Relaxed point defects in Mg2SnSiP4 (I-4)

Each is one defect in a periodic cell, named by the atoms that it adds and removes. Nearby atoms may have rearranged, and its site needn't be the most stable one. Unless it was free, the lattice is the bulk crystal's, which may come from another functional.

Al in place of one Si atom (AlMg12P24Si5Sn6, charge +1), relaxed in HSE06:
48
Lattice="2.8948 -8.6845 -5.4236 2.8948 8.6845 -5.4236 8.6845 -2.8948 5.4236" pbc="T T T"
Mg 5.803 0.004 -10.803
Si 8.669 -0.01 -8.105
Mg 5.765 2.934 -8.085
Mg 5.65 -2.753 -7.922
P 4.133 1.32 -6.968
P 4.261 -4.522 -6.849
P 7.374 -1.305 -6.81
Sn 5.676 0.038 -5.53
Mg 8.702 -2.89 -5.375
Sn 5.75 -5.842 -5.319
P 6.62 2.092 -4.369
P 4.986 3.667 -4.385
P 7.105 -4.218 -3.979
P 10.295 -1.552 -4.005
P 4.486 -1.528 -4
P 4.42 -7.365 -3.863
P 12.896 -4.212 -3.943
Si 5.836 -2.835 -2.774
Mg 8.663 -5.81 -2.72
Si 11.53 -2.921 -2.735
Mg 2.865 -0.035 -2.686
Mg 8.735 5.78 -2.651
Mg 8.817 -0.079 -2.62
Al 5.762 2.857 -2.297
P 4.536 -4.152 -1.546
P 10.222 -4.228 -1.472
P 7.101 -1.501 -1.466
P 10.228 1.624 -1.465
P 10.292 -10.001 -1.422
P 7.109 -7.386 -1.429
P 1.306 -1.607 -1.399
P 4.337 1.423 -1.254
P 7.225 4.291 -1.314
Mg 5.847 -5.696 -0.071
Sn 2.991 -2.901 -0.073
Mg 11.511 -0.051 -0.064
Sn 8.725 -8.664 -0.01
Mg 11.589 -5.781 -0.023
Sn 8.689 -2.863 -0.04
Mg 5.758 -0.067 0.133
Sn 8.695 2.894 0.068
P 7.4 -4.429 1.446
P 10.014 -7.09 1.454
P 10.001 -1.338 1.464
P 7.394 1.302 1.487
P 4.172 -1.408 1.555
Si 8.698 -5.777 2.7
Si 8.704 -0.015 2.73

Al in place of one Si atom (AlMg12P24Si5Sn6, atomic moments summing to 0.5 μB), relaxed in HSE06:
48
Lattice="2.8948 -8.6845 -5.4236 2.8948 8.6845 -5.4236 8.6845 -2.8948 5.4236" pbc="T T T"
Mg 5.795 0 -10.83
Mg 5.804 -2.929 -8.125
Si 8.682 -0.028 -8.125
Mg 5.767 2.905 -8.107
P 4.24 -4.499 -6.864
P 7.385 -1.365 -6.87
P 4.216 1.303 -6.861
Sn 5.759 -5.836 -5.373
Mg 8.715 -2.898 -5.364
Sn 5.808 -0.031 -5.444
P 7.099 1.593 -4.066
P 4.473 4.2 -4.085
P 7.083 -4.23 -3.963
P 4.475 -1.565 -3.986
P 4.442 -7.375 -3.903
P 12.937 -4.222 -3.918
P 10.3 -1.548 -3.944
Mg 8.691 -5.798 -2.741
Si 5.781 -2.89 -2.725
Si 11.594 -2.9 -2.701
Mg 2.885 0.004 -2.725
Mg 8.67 0.001 -2.745
Mg 8.703 5.787 -2.688
Al 5.778 2.892 -2.586
P 7.139 -7.392 -1.477
P 4.451 -4.185 -1.462
P 10.242 -4.204 -1.471
P 1.304 -1.557 -1.483
P 7.095 -1.554 -1.472
P 10.198 1.627 -1.506
P 10.273 -9.999 -1.446
P 4.371 1.506 -1.369
P 7.194 4.278 -1.367
Mg 5.815 -5.791 -0.053
Mg 11.524 0.017 -0.055
Sn 8.702 -8.684 -0.008
Mg 11.582 -5.783 -0.022
Sn 2.871 -2.866 -0.024
Sn 8.684 -2.872 -0.028
Mg 5.76 -0.014 0.036
Sn 8.706 2.935 0.044
P 10.004 -7.103 1.445
P 7.369 -4.448 1.415
P 9.996 -1.313 1.434
P 7.397 1.317 1.445
P 4.198 -1.359 1.477
Si 8.68 -5.772 2.68
Si 8.693 -0.002 2.716
